Relaxed surfaces of HfSeO (P213)

Miller indices refer to the conventional cell with roughly a = 5.8 Å. A slab's termination, or an adsorbate's site, needn't be the most stable one. Unless it was free, the lattice is the bulk crystal's, which may come from another functional.

A (111) slab (16 Hf, 16 O and 16 Se atoms), relaxed in r2SCAN with the first 18 atoms held:
48
Lattice="8.211 0 0 4.1055 7.1109 0 0 0 27.3693" pbc="T T F"
Hf 6.79 3.191 11.735
Hf 10.264 4.285 11.735
Hf 7.58 6.746 11.735
O 8.211 4.741 11.827
Se 4.105 2.37 12.062
Hf 0 0 12.766
O 2.053 0.239 13.165
O 6.978 1.658 13.165
O 3.286 5.214 13.165
Se 9.523 3.128 14.204
Se 6.158 4.411 14.204
Se 8.952 6.683 14.204
Hf 2.684 0.821 15.087
Hf 6.158 1.914 15.087
Hf 3.474 4.376 15.087
O 4.105 2.37 15.179
Se 0 0 15.414
Hf 8.211 4.741 16.118
Se 5.643 0.86 7.335
Se 2.029 1.794 7.335
Se 4.645 4.457 7.335
Se 8.211 4.741 8.089
Hf 7.665 1.997 8.509
Hf 10.86 5.64 8.509
Hf 6.108 6.585 8.509
O 0 0 8.665
Hf 4.105 2.37 9.289
O 3.333 0.442 9.805
O 6.162 2.665 9.805
O 2.822 4.003 9.805
Se 8.97 1.946 10.891
Se 5.411 5.48 10.891
Se 10.252 6.795 10.891
O 7.349 2.856 16.525
O 10.274 4.936 16.525
O 7.01 6.43 16.525
Se 5.424 0.66 17.47
Se 1.965 2.084 17.47
Se 4.928 4.368 17.47
Hf 7.434 1.979 18.444
Hf 10.991 5.449 18.444
Hf 6.208 6.794 18.444
O 0 0 18.856
Se 8.211 4.741 18.893
Hf 4.105 2.37 19.278
O 3.128 0.685 19.779
O 6.054 2.367 19.779
O 3.134 4.059 19.779

A (110) slab (12 Hf, 12 O and 12 Se atoms), relaxed in r2SCAN:
36
Lattice="5.806 0 0 0 8.211 0 0 0 26.7451" pbc="T T F"
Se 4.966 6.524 7.403
Se 4.104 2.754 7.756
O 1.971 5.234 8.363
Hf 5.252 0.63 8.588
Hf 0.446 4.118 8.885
O 1.025 2.043 8.955
O 3.606 0.033 9.522
Hf 3.303 6.096 9.513
O 4.92 4.915 10.232
Hf 2.393 1.465 10.349
Se 0.911 7.465 10.372
Se 1.97 4.082 11.08
Se 4.882 2.048 11.532
Hf 5.366 4.748 12.321
Se 3.825 6.879 12.324
O 2.001 1.219 12.396
Hf 0.423 8.182 13.001
O 0.886 6.158 13.189
O 3.789 4.106 13.556
Hf 3.326 2.082 13.744
O 4.904 0.834 14.349
Se 0.922 3.385 14.421
Hf 2.463 5.516 14.424
Se 1.979 0.005 15.213
Se 4.873 6.182 15.665
Hf 5.296 0.588 16.396
Se 3.814 2.798 16.373
O 2.017 5.348 16.513
O 0.703 2.02 17.223
Hf 0.4 4.168 17.232
O 3.928 0.01 17.79
Hf 3.349 6.146 17.86
Hf 2.349 1.423 18.157
O 4.874 5.029 18.382
Se 1.201 7.51 18.989
Se 2.063 3.739 19.342

A (221) slab (24 Hf, 24 O and 24 Se atoms), relaxed in r2SCAN with the first 27 atoms held:
72
Lattice="8.211 0 0 4.1055 12.3164 0 0 0 27.3289" pbc="T T F"
O 6.158 10.129 11.506
Se 1.312 0.875 11.72
Se 4.105 5.037 11.8
O 3.286 8.073 12.088
Hf 3.474 2.316 12.229
Se 8.952 9.77 12.688
O 4.105 0.411 12.864
Hf 10.264 12.264 12.899
Hf 8.211 2.947 13.122
O 6.978 4.652 13.055
Hf 6.79 11.211 13.197
Se 6.158 7.583 13.306
O 2.053 3.286 13.442
Se 9.523 6.349 13.655
Se 4.105 10.511 13.735
O 7.392 1.231 14.023
Hf 3.474 7.79 14.165
Se 4.846 2.927 14.623
Hf 6.158 5.421 14.835
O 4.105 5.885 14.799
O 6.978 10.126 14.991
Hf 2.684 4.369 15.132
Hf 8.211 8.421 15.058
Se 2.053 0.741 15.241
O 10.264 8.76 15.377
Se 9.523 11.823 15.591
Se 8.211 3.668 15.67
Se 1.653 3.218 7.44
Se 5.458 2.277 7.628
Se 4.634 11.167 8.556
Hf 7.513 3.362 8.696
Hf 1.925 1.213 9.159
O 2.941 5.787 9.237
Se 8.081 11.669 9.215
O 8.077 1.576 9.271
Hf 4.073 4.221 9.307
Se 10.194 8.958 9.319
Hf 6.626 0.102 9.406
O 6.134 4.75 9.489
Se 5.549 7.843 9.601
O 3.256 2.516 10.156
Hf 7.653 9.142 10.42
Se 8.917 4.28 10.792
Hf 10.352 6.765 10.808
O 8.262 7.196 10.848
Hf 4.123 9.714 11.096
O 11.037 11.467 11.146
Hf 6.763 5.795 11.228
Se 6.106 2.112 11.347
O 7.342 6.743 15.934
Hf 7.626 0.874 16.083
Se 4.903 8.412 16.472
Hf 6.226 10.953 16.759
O 2.847 3.295 16.981
Se 10.159 6.259 17.037
O 4.133 11.376 17.003
Hf 4.06 1.552 17.126
Hf 10.968 9.751 17.076
O 6.216 1.821 17.223
Se 5.346 4.958 17.368
Se 8.202 9.184 17.737
O 7.301 12.226 17.792
Hf 7.357 6.532 18.028
Hf 6.778 3.113 18.641
Hf 1.999 4.214 18.656
Hf 4.005 7.026 18.753
O 3.067 8.792 18.757
O 8.123 4.81 18.86
Se 0.701 1.773 19.017
O 5.948 7.165 19.235
Se 4.491 2.46 19.676
O 3.039 5.527 19.676

A (211) slab (20 Hf, 20 O and 20 Se atoms), relaxed in r2SCAN with the first 24 atoms held:
60
Lattice="8.211 0 0 0 10.0563 0 0 0 28.1344" pbc="T T F"
O 4.105 4.525 11.722
O 2.872 1.173 11.956
Se 0.741 8.916 12.241
Hf 3.474 6.446 12.304
O 7.392 4.525 13.141
Se 5.418 2.212 13.426
Hf 0 6.446 13.397
Se 4.105 8.916 13.524
Hf 6.79 9.799 13.489
Hf 2.053 0.773 13.853
Se 2.053 3.421 13.853
O 2.053 6.539 13.853
O 0 1.173 14.092
O 6.978 7.877 14.326
Se 4.846 5.564 14.611
Hf 7.58 3.094 14.674
O 3.286 1.173 15.512
Hf 4.105 3.094 15.768
Se 1.312 8.916 15.796
Se 0 5.564 15.894
Hf 2.684 6.446 15.859
Se 6.158 0.069 16.224
O 6.158 3.187 16.224
Hf 6.158 7.478 16.224
Se 0.806 5.924 7.562
O 7.699 1.535 8.404
Se 5.44 8.627 8.392
Se 2.167 0.058 8.916
Hf 0.124 3.305 8.907
Hf 6.955 6.657 9.079
O 2.015 3.247 9.266
Hf 1.869 7.678 9.389
O 6.797 4.616 9.546
O 8.151 8.141 9.57
Hf 7.498 0.091 9.775
Se 4.898 2.163 9.796
O 3.365 7.821 10.761
Hf 4.123 9.85 10.987
Hf 2.744 3.051 11.081
Se 1.256 5.596 11.074
Se 8.191 2.262 11.278
O 6.149 9.882 11.427
Hf 6.117 4.084 11.492
Se 6.141 6.781 11.578
O 2.875 4.521 16.572
O 4.11 7.865 16.591
Se 0.791 2.245 16.845
Hf 3.367 9.808 17.038
O 7.48 7.902 17.713
Hf 6.886 3.067 18.198
Hf 2.036 4.063 18.323
Hf 0.052 9.816 18.339
Se 4.059 2.272 18.456
Se 5.54 5.519 18.459
O 2.04 9.887 18.479
Se 2.251 6.59 18.729
O 7.244 1.346 19.043
O 0.143 4.293 19.055
Hf 7.844 6.505 19.068
Se 7.906 8.423 20.661
